Relaxed surfaces of Ca2Pt6B (Fm-3m)

Miller indices refer to the conventional cell with roughly a = 8.4 Å. A slab's termination, or an adsorbate's site, needn't be the most stable one. Unless it was free, the lattice is the bulk crystal's, which may come from another functional.

A (111) slab (2 B, 4 Ca and 12 Pt atoms), relaxed in RPBE:
18
Lattice="5.9662 0 0 -2.9831 5.1669 0 0 0 22.3935" pbc="T T F"
Ca 0 0 7.157
Pt 2.983 0.105 7.624
Pt 1.582 2.531 7.624
Pt 4.384 2.531 7.624
B 0 3.445 8.747
Pt 0 1.635 9.975
Pt -1.567 4.35 9.975
Pt 1.567 4.35 9.975
Ca 2.983 1.722 10.068
Ca 0 3.445 12.326
Pt 1.416 0.817 12.418
Pt 4.55 0.817 12.418
Pt 2.983 3.532 12.418
B 2.983 1.722 13.647
Pt -1.401 2.636 14.769
Pt 1.401 2.636 14.769
Pt 0 5.062 14.769
Ca 0 0 15.237

A (111) slab with H added as an adsorbate (2 B, 4 Ca, 1 H and 12 Pt atoms), relaxed in RPBE with the first 9 atoms held:
19
Lattice="5.9662 0 0 -2.9831 5.1669 0 0 0 22.3935" pbc="T T F"
Ca 0 0 5.907
Pt 2.983 0.105 6.374
Pt 1.582 2.531 6.374
Pt 4.384 2.531 6.374
B 0 3.445 7.497
Pt 0 1.635 8.725
Pt -1.567 4.35 8.725
Pt 1.567 4.35 8.725
Ca 2.983 1.722 8.818
Ca -0.009 3.44 11.069
Pt 1.404 0.811 11.191
Pt 4.544 0.807 11.16
Pt 2.971 3.532 11.16
B 2.977 1.719 12.35
Pt -1.447 2.609 13.487
Pt 1.362 2.586 13.534
Pt -0.063 5.054 13.534
Ca 2.944 5.144 13.942
H 0.755 3.881 14.627

A (111) slab with H added as an adsorbate (2 B, 4 Ca, 1 H and 12 Pt atoms), relaxed in RPBE with the first 9 atoms held:
19
Lattice="5.9662 0 0 -2.9831 5.1669 0 0 0 22.3935" pbc="T T F"
Ca 0 0 5.907
Pt 2.983 0.105 6.374
Pt 1.582 2.531 6.374
Pt 4.384 2.531 6.374
B 0 3.445 7.497
Pt 0 1.635 8.725
Pt -1.567 4.35 8.725
Pt 1.567 4.35 8.725
Ca 2.983 1.722 8.818
Ca 0.001 3.444 11.053
Pt 1.413 0.815 11.171
Pt 4.554 0.815 11.171
Pt 2.984 3.536 11.171
B 2.984 1.722 12.359
Pt -1.401 2.636 13.503
Pt 1.402 2.635 13.505
Pt -0.001 5.062 13.503
Ca 5.965 0.001 13.936
H 0.002 3.444 14.554

A (111) slab with CO added as an adsorbate (2 B, 1 C, 4 Ca, 1 O and 12 Pt atoms), relaxed in RPBE with the first 9 atoms held:
20
Lattice="5.9662 0 0 -2.9831 5.1669 0 0 0 22.3935" pbc="T T F"
Ca 0 0 5.907
Pt 2.983 0.105 6.374
Pt 1.582 2.531 6.374
Pt 4.384 2.531 6.374
B 0 3.445 7.497
Pt 0 1.635 8.725
Pt -1.567 4.35 8.725
Pt 1.567 4.35 8.725
Ca 2.983 1.722 8.818
Ca 0 3.456 11.047
Pt 1.398 0.81 11.178
Pt 4.568 0.81 11.178
Pt 2.983 3.515 11.221
B 2.983 1.677 12.344
Pt -1.394 2.626 13.546
Pt 1.395 2.626 13.546
Pt 0 5.093 13.512
Ca 2.983 5.105 14.007
C 0 2.671 15.045
O 0 2.498 16.228

A (111) slab with CO added as an adsorbate (2 B, 1 C, 4 Ca, 1 O and 12 Pt atoms), relaxed in RPBE with the first 9 atoms held:
20
Lattice="5.9662 0 0 -2.9831 5.1669 0 0 0 22.3935" pbc="T T F"
Ca 0 0 5.907
Pt 2.983 0.105 6.374
Pt 1.582 2.531 6.374
Pt 4.384 2.531 6.374
B 0 3.445 7.497
Pt 0 1.635 8.725
Pt -1.567 4.35 8.725
Pt 1.567 4.35 8.725
Ca 2.983 1.722 8.818
Ca -0.006 3.448 11.024
Pt 1.407 0.819 11.197
Pt 4.55 0.817 11.2
Pt 2.978 3.539 11.197
B 2.983 1.722 12.357
Pt -1.391 2.649 13.514
Pt 1.383 2.645 13.504
Pt -0.007 5.047 13.514
Ca 5.96 0.003 13.988
C 0.025 3.43 14.972
O 0.027 3.429 16.171
